Relaxed point defects in NiZn15Si16P32 (P2)

Each is one defect in a periodic cell, named by the atoms that it adds and removes. Nearby atoms may have rearranged, and its site needn't be the most stable one. Unless it was free, the lattice is the bulk crystal's, which may come from another functional.

One Zn vacancy (Ni2P64Si32Zn29, net moment 0.1 μB), relaxed in r2SCAN:
127
Lattice="0 -10.4379 0 -5.3941 0 10.7631 -10.689 0 -21.4817" pbc="T T T"
Si -10.691 -2.598 -18.81
P -12.058 -9.024 -17.478
P -11.95 -3.912 -17.461
P -9.367 -1.296 -17.536
P -9.465 -6.663 -17.419
Zn -10.707 -10.389 -16.121
Si -13.368 -7.831 -16.109
Si -8.053 -7.804 -16.118
Si -10.683 -5.262 -16.147
Zn -13.375 -2.606 -16.115
Zn -8.03 -2.616 -16.11
P -12.051 -6.509 -14.845
P -9.462 -3.927 -14.775
P -9.254 -9.131 -14.734
P -12.06 -1.285 -14.673
Si -13.401 -10.418 -13.405
Zn -10.705 -7.819 -13.421
Zn -13.391 -5.213 -13.415
Zn -8.028 -5.213 -13.42
Si -10.71 -2.605 -13.431
Si -7.999 -0.004 -13.394
P -9.373 -1.303 -12.162
P -12.145 -9.122 -12.067
P -11.974 -3.897 -12.073
P -6.595 -3.9 -12.077
P -14.779 -1.251 -12.108
P -6.697 -9.207 -11.997
P -14.746 -6.502 -11.985
P -9.362 -6.529 -11.977
Si -8.013 -7.854 -10.723
Si -13.44 -7.837 -10.737
Si -10.727 -5.223 -10.727
Si -5.346 -5.217 -10.74
Zn -13.42 -2.613 -10.705
Zn -8.019 -2.589 -10.726
Ni -5.345 -0.124 -10.739
Ni -16.045 -0.006 -10.713
Zn -10.725 -0.005 -10.723
P -12.093 -6.526 -9.471
P -6.691 -6.519 -9.478
P -14.77 -9.151 -9.437
P -9.301 -9.127 -9.377
P -14.848 -3.929 -9.377
P -9.475 -3.903 -9.382
P -12.084 -1.295 -9.287
P -6.683 -1.227 -9.3
Si -13.462 -10.416 -8.058
Zn -5.346 -7.861 -8.082
Si -5.359 -2.591 -8.061
Si -8.065 -10.434 -8.025
Zn -10.746 -7.822 -8.04
Zn -13.486 -5.288 -8.007
Zn -8.047 -5.22 -8.046
Si -10.755 -2.622 -8.031
P -9.408 -1.313 -6.777
P -4.005 -1.302 -6.805
P -12.194 -9.118 -6.707
P -6.789 -9.128 -6.699
P -12.015 -3.948 -6.692
P -6.613 -3.905 -6.717
P -9.395 -6.516 -6.607
P -4.009 -6.535 -6.641
Zn -10.755 -10.429 -5.365
Zn -5.34 -10.431 -5.361
Si -8.047 -7.821 -5.36
Si -5.356 -5.221 -5.383
Zn -8.048 -2.612 -5.36
Si -10.743 -5.226 -5.335
P -12.078 -6.54 -4.073
P -6.697 -6.517 -4.113
P -9.305 -9.127 -4.022
P -3.901 -9.126 -4.006
P -9.479 -3.908 -4.004
P -4.1 -3.916 -4.036
P -12.08 -1.304 -3.918
P -6.691 -1.304 -3.943
Si -8.031 -10.429 -2.694
Zn -5.352 -7.821 -2.677
Zn -8.045 -5.219 -2.672
Zn -2.675 -5.217 -2.683
Si -10.73 -2.592 -2.658
Si -5.354 -2.609 -2.686
Si -2.643 -0.008 -2.668
Zn -10.74 -7.859 -2.636
P -4.014 -1.301 -1.429
P -9.405 -1.229 -1.418
P -1.367 -9.188 -1.263
P -6.789 -9.128 -1.34
P -4.006 -6.527 -1.251
P -6.618 -3.901 -1.335
P -1.247 -3.92 -1.332
P -9.395 -6.519 -1.239
Zn -5.355 -10.429 0.011
Si -8.071 -7.85 0.006
Si -2.633 -7.792 0.043
Si -0.039 -5.267 0.035
Si -5.354 -5.218 0.004
Zn -8.067 -2.586 0.01
Zn -2.655 -2.588 0.003
P -9.383 -9.208 1.281
P -3.93 -9.109 1.342
P -1.233 -6.646 1.336
P -6.719 -6.525 1.259
P -9.492 -3.899 1.361
P -4.079 -3.923 1.355
P -6.701 -1.306 1.44
P -1.29 -1.212 1.392
Si -2.636 -10.355 2.696
Zn -5.367 -7.816 2.695
Zn -2.623 -5.278 2.662
Zn -8.054 -5.213 2.697
Si -5.341 -2.607 2.691
Si -8.078 -0.008 2.673
P -3.991 -1.28 3.924
P -6.822 -9.13 4.015
P -6.611 -3.91 4.041
P -4.023 -6.513 4.13
Si -8.057 -7.832 5.386
Si -5.366 -5.22 5.395
Zn -8.056 -2.614 5.383
Zn -5.371 -0.004 5.356
P -3.962 -9.13 6.716
P -6.719 -6.532 6.652
P -4.121 -3.892 6.733
P -6.714 -1.304 6.814
Zn -5.379 -7.848 8.099
Si -5.393 -2.607 8.091
